Relaxed structures: F-43m AlSb(110) on P42/mnm SnO2(110)

3 cells of AlSb(110) on 4 of SnO2(110), with [001] along [001]; the film is strained by +4.0% and +2.8% in the plane and −2.0% along its normal. The learned potential PET-MAD placed the film on the substrate, for up to three pairs of terminations. DFT then relaxed up to 6 Å on each side of the interface, with the rest of the substrate held and the rest of the film rigid, and the same atoms of each slab alone.

The strained slab of F-43m AlSb(110) alone (33 Al and 33 Sb atoms), relaxed in r2SCAN+rVV10:
66
Lattice="6.4097 0 0 0 13.4405 0 0 0 35.84" pbc="T T F"
Sb 2.52 2.249 7.08
Sb 2.519 6.729 7.08
Sb 2.521 11.209 7.08
Al 1.275 0.008 7.838
Al 1.274 4.49 7.839
Al 1.274 8.97 7.839
Al 3.998 2.244 9.316
Al 3.996 6.725 9.315
Al 3.997 11.204 9.315
Sb 5.547 0.004 9.4
Sb 5.546 4.485 9.4
Sb 5.547 8.964 9.399
Sb 2.405 2.237 11.509
Al 0.835 4.477 11.517
Sb 2.404 6.718 11.51
Al 0.835 8.958 11.517
Sb 2.405 11.198 11.509
Al 0.836 13.438 11.517
Al 4.033 2.228 13.648
Sb 5.595 4.468 13.649
Al 4.033 6.708 13.648
Sb 5.595 8.948 13.649
Al 4.033 11.188 13.648
Sb 5.595 13.428 13.649
Sb 2.39 2.228 15.785
Al 0.828 4.468 15.784
Sb 2.39 6.708 15.785
Al 0.828 8.948 15.784
Sb 2.39 11.188 15.785
Al 0.828 13.428 15.784
Al 4.033 2.228 17.919
Sb 5.595 4.468 17.92
Al 4.033 6.708 17.919
Sb 5.595 8.948 17.92
Al 4.033 11.188 17.919
Sb 5.595 13.428 17.92
Sb 2.39 2.228 20.056
Al 0.828 4.468 20.055
Sb 2.39 6.708 20.056
Al 0.828 8.948 20.055
Sb 2.39 11.188 20.056
Al 0.828 13.428 20.055
Al 4.033 2.228 22.191
Sb 5.595 4.468 22.191
Al 4.033 6.708 22.191
Sb 5.595 8.948 22.191
Al 4.033 11.188 22.191
Sb 5.595 13.428 22.191
Sb 2.405 2.238 24.329
Al 0.836 4.478 24.323
Sb 2.405 6.718 24.329
Al 0.836 8.958 24.323
Sb 2.405 11.198 24.329
Al 0.836 13.438 24.323
Sb 5.548 0.004 26.441
Sb 5.548 4.484 26.441
Sb 5.548 8.964 26.441
Al 3.997 2.244 26.524
Al 3.997 6.724 26.524
Al 3.997 11.205 26.524
Al 1.275 0.009 28.002
Al 1.275 4.489 28.002
Al 1.275 8.969 28.002
Sb 2.521 2.248 28.76
Sb 2.521 6.729 28.76
Sb 2.521 11.209 28.76
